Relaxed point defects in Sb8Se9S3 (P-1)

Each is one defect in a periodic cell, named by the atoms that it adds and removes. Nearby atoms may have rearranged, and its site needn't be the most stable one. Unless it was free, the lattice is the bulk crystal's, which may come from another functional.

One interstitial Zn atom (S12Sb32Se36Zn, charge +2), relaxed in r2SCAN+rVV10:
81
Lattice="3.9864 -0.0752 11.9269 7.8904 11.5431 -0.0121 -7.9058 11.5371 0.0012" pbc="T T T"
Sb -0.941 9.408 0.245
Sb 3.128 9.552 0.24
Sb -4.853 9.572 0.272
Sb -0.812 21.14 0.302
S 3.086 4.403 0.55
Se -0.807 4.16 0.582
Se -0.849 15.855 0.633
S 3.082 16.005 0.555
S 1.107 10.78 1.324
S -6.765 10.82 1.365
Se -2.842 10.908 1.473
Se 5.05 10.936 1.505
Sb -3.049 6.047 1.63
Sb -2.752 17.536 1.618
Sb 1.214 6.055 1.655
Sb 1.092 17.835 1.754
Se -0.919 19.555 2.442
Se -0.891 7.98 2.466
Se 3.092 8.019 2.491
Se 3.099 19.564 2.48
Zn 1.09 9.296 3.098
Se 0.887 2.137 3.435
Se 0.878 13.708 3.43
Se -3.025 13.733 3.483
Se 4.871 13.77 3.48
Sb -5.03 11.908 4.21
Sb -1.167 11.896 4.31
Sb 6.77 11.858 4.295
Sb 2.931 12.039 4.262
Se -1.067 5.135 4.393
Se 2.866 5.115 4.421
Se -1.099 16.7 4.398
Se 2.881 16.654 4.452
Se 0.889 21.525 5.338
Se 0.887 9.9 5.412
S -3.065 10.157 5.452
S 4.82 10.165 5.458
Sb 0.88 3.738 5.575
Sb 0.878 15.271 5.573
Sb -3.066 15.368 5.631
Sb 4.867 15.354 5.661
Sb -1.055 7.747 6.288
Sb 6.81 7.731 6.309
Sb 2.897 7.832 6.409
Sb 2.901 19.305 6.351
S 6.829 12.889 6.522
Se 2.857 1.466 6.571
S -1.063 12.876 6.567
Se 2.836 13.079 6.622
Se 4.861 6.333 7.535
Se 0.908 6.39 7.475
Se 0.901 17.932 7.475
Se 4.847 17.896 7.536
Sb 8.716 11.128 7.678
Sb -3.131 11.153 7.698
Sb 4.828 11.151 7.707
Sb 0.694 11.231 7.881
Se -1.125 9.291 8.468
Se 6.782 9.287 8.469
Se 2.847 20.872 8.501
Se 2.858 9.367 8.554
Se 1.112 3.433 9.43
Se 5.141 3.456 9.383
Se 1.184 15.008 9.45
Se 5.142 15.06 9.451
Sb 3.167 5.216 10.12
Sb 3.135 16.862 10.143
Sb -0.72 16.887 10.205
Sb 7.148 16.888 10.178
Se -0.701 12.051 10.325
Se 7.023 12.057 10.406
S 3.172 12.202 10.526
S 3.092 0.679 10.561
Se 5.093 7.165 11.263
S 1.132 18.588 11.345
Se 5.089 18.769 11.276
S 1.211 7.091 11.384
Sb 4.993 2.007 11.564
Sb 1.207 13.367 11.616
Sb 9.033 13.413 11.62
Sb 5.07 13.473 11.553

One interstitial Zn atom (S12Sb32Se36Zn), loosely relaxed in r2SCAN+rVV10:
81
Lattice="3.9864 -0.0752 11.9269 7.8904 11.5431 -0.0121 -7.9058 11.5371 0.0012" pbc="T T T"
Sb -1.14 10.014 0.119
Sb -4.941 9.598 0.347
Sb -0.817 21.174 0.368
S 2.896 15.666 0.485
Se -1.034 15.813 0.639
Se -0.977 4.189 0.653
S 2.96 4.462 0.661
Zn 3.75 9.091 0.666
S 0.744 10.875 1.398
S -6.8 10.832 1.472
Se 5.138 10.919 1.505
Se -3.108 11.028 1.618
Sb 4.77 6.084 1.81
Sb -2.935 6.215 1.764
Sb 0.914 6.295 1.828
Sb 0.973 17.772 1.781
Se -1.101 8.034 2.398
Se -0.944 19.527 2.492
Se 2.983 19.554 2.518
Se 2.903 7.965 2.644
Se 1.059 2.133 3.464
Se -2.845 13.736 3.512
Se 1.031 13.668 3.46
Se 5.022 13.706 3.482
Sb 3.09 11.846 4.204
Sb -0.939 11.833 4.25
Sb 6.936 11.826 4.251
Sb -4.858 11.902 4.262
Se -0.925 5.077 4.429
Se 3.041 5.008 4.542
Se -0.926 16.638 4.475
Se 3.018 16.584 4.462
Se 1.072 9.929 5.344
S -2.896 10.078 5.44
S 4.983 10.14 5.366
Se 1.081 21.534 5.357
Sb 1.017 3.643 5.645
Sb 1.065 15.188 5.628
Sb 5.008 15.278 5.648
Sb -2.889 15.191 5.727
Sb 6.977 7.494 6.202
Sb -0.924 7.675 6.279
Sb 3.043 7.671 6.309
Sb 3.049 19.285 6.348
S -0.903 12.82 6.506
S 6.991 12.841 6.505
Se 3.046 1.482 6.618
Se 3.001 12.964 6.552
Se 1.059 6.34 7.494
Se 1.058 17.894 7.512
Se 4.999 17.863 7.525
Se 5.028 6.312 7.561
Sb 5.045 11.096 7.642
Sb 1.052 11.039 7.708
Sb -2.826 11.089 7.679
Sb 8.939 11.088 7.712
Se 3.062 9.273 8.444
Se 6.985 9.263 8.377
Se -0.927 9.215 8.464
Se 3.032 20.836 8.5
Se 1.077 3.33 9.44
Se 0.984 14.996 9.432
Se 4.854 14.976 9.412
Se 5.076 3.471 9.504
Sb 2.994 5.187 10.205
Sb 2.983 16.756 10.162
Sb 6.951 5.412 10.341
Sb 7.049 16.808 10.269
Se -0.958 12.033 10.372
Se 6.921 12.302 10.361
S 3.109 0.614 10.558
S 2.862 12.194 10.604
Sb 5.858 9.982 11.128
S 0.978 6.896 11.338
Se 4.872 7.099 11.309
Se 5.04 18.639 11.292
S 0.938 18.706 11.543
Sb 5.001 1.869 11.607
Sb 0.956 13.474 11.608
Sb 9.083 13.442 11.69
Sb 4.982 13.752 11.721

One interstitial Zn atom (S12Sb32Se36Zn, charge +1, atomic moments summing to 0.5 μB), relaxed in r2SCAN+rVV10:
81
Lattice="3.9864 -0.0752 11.9269 7.8904 11.5431 -0.0121 -7.9058 11.5371 0.0012" pbc="T T T"
Sb -0.988 9.424 0.215
Sb 3.1 9.529 0.211
Sb -4.894 9.54 0.288
Sb -0.876 21.125 0.291
S 3.043 15.988 0.537
Se -0.928 4.305 0.64
S 3.036 4.405 0.567
Se -0.888 15.836 0.615
S -6.853 10.85 1.344
S 1.08 10.757 1.291
Se -2.878 10.912 1.469
Se 5.009 10.946 1.489
Sb -3.029 6.022 1.615
Sb 1.133 6.06 1.646
Sb -2.811 17.545 1.607
Sb 1.078 17.864 1.764
Se -0.943 7.979 2.43
Se -0.958 19.561 2.446
Se 3.1 8.017 2.453
Se 3.02 19.619 2.501
Zn 1.067 9.263 3.066
Se 0.924 2.14 3.449
Se 0.917 13.71 3.435
Se -2.983 13.736 3.491
Se 4.902 13.762 3.482
Sb -4.978 11.914 4.215
Sb -1.104 11.889 4.342
Sb 6.824 11.859 4.288
Sb 2.953 12.016 4.27
Se -1.032 5.146 4.377
Se 2.907 5.111 4.424
Se -1.063 16.691 4.403
Se 2.907 16.658 4.449
Se 0.932 21.54 5.34
Se 0.938 9.885 5.351
S -3.014 10.166 5.451
S 4.861 10.166 5.458
Sb 0.912 3.764 5.578
Sb -3.02 15.346 5.648
Sb 0.91 15.268 5.581
Sb 4.895 15.356 5.648
Sb 6.843 7.722 6.314
Sb -1.005 7.79 6.273
Sb 2.917 7.826 6.353
Sb 2.941 19.295 6.351
S 6.866 12.887 6.518
Se 2.899 1.471 6.577
S -1.017 12.89 6.576
Se 2.887 13.075 6.629
Se 0.942 6.397 7.451
Se 4.887 6.351 7.534
Se 0.94 17.933 7.485
Se 4.894 17.905 7.522
Sb 8.774 11.122 7.686
Sb -3.024 11.18 7.691
Sb 4.891 11.172 7.694
Sb 0.852 11.177 8.006
Se -1.052 9.293 8.484
Se 6.825 9.287 8.472
Se 2.914 9.351 8.54
Se 2.905 20.884 8.483
Se 1.097 3.437 9.424
Se 1.122 14.99 9.441
Se 5.096 15.058 9.442
Se 5.063 3.436 9.489
Sb 3.112 5.211 10.13
Sb 3.058 16.845 10.137
Sb -0.811 16.825 10.203
Sb 7.1 16.891 10.181
Se -0.812 12.102 10.332
Se 7.008 12.081 10.4
S 3.069 0.642 10.508
S 3.141 12.224 10.547
Se 5.063 7.184 11.263
S 1.098 18.58 11.334
Se 5.05 18.766 11.272
S 1.096 7.156 11.395
Sb 1.156 13.358 11.626
Sb 9.032 13.379 11.607
Sb 5.055 13.521 11.574
Sb 4.984 1.82 11.657
